Relaxed surfaces of NbSnNi2 (Fm-3m)

Miller indices refer to the conventional cell with roughly a = 6.1 Å. A slab's termination, or an adsorbate's site, needn't be the most stable one. Unless it was free, the lattice is the bulk crystal's, which may come from another functional.

A (110) slab with H added as an adsorbate (HNb8Ni16Sn8), relaxed in RPBE with the first 16 atoms held:
33
Lattice="4.4165 6.2459 0 -4.4165 6.2459 0 0 0 21.4047" pbc="T T F"
Sn 0 3.123 5.754
Sn 0 9.369 5.754
Nb 0 0 6.202
Nb 0 6.246 6.202
Ni -2.208 4.843 6.36
Ni 2.208 4.843 6.36
Ni -2.208 7.649 6.36
Ni 2.208 7.649 6.36
Ni 0 1.644 8.09
Ni 0 4.602 8.09
Ni 0 7.89 8.09
Ni 0 10.847 8.09
Nb -2.208 3.123 8.31
Nb 2.208 3.123 8.31
Sn -2.208 6.246 8.536
Sn 2.208 6.246 8.536
Sn 0 3.123 10.358
Sn 0 9.369 10.364
Nb 0 6.257 10.584
Nb 0 12.48 10.584
Ni -2.197 4.739 10.831
Ni 2.197 4.739 10.831
Ni -2.219 7.753 10.831
Ni 2.219 7.753 10.831
Ni 0 1.677 12.534
Ni 0 4.569 12.534
Ni 0 8.009 12.56
Ni 0 10.728 12.56
Nb -2.203 9.369 12.741
Nb 2.203 9.369 12.741
Sn -2.208 6.246 13.14
Sn 2.208 6.246 13.14
H 0 3.123 13.54
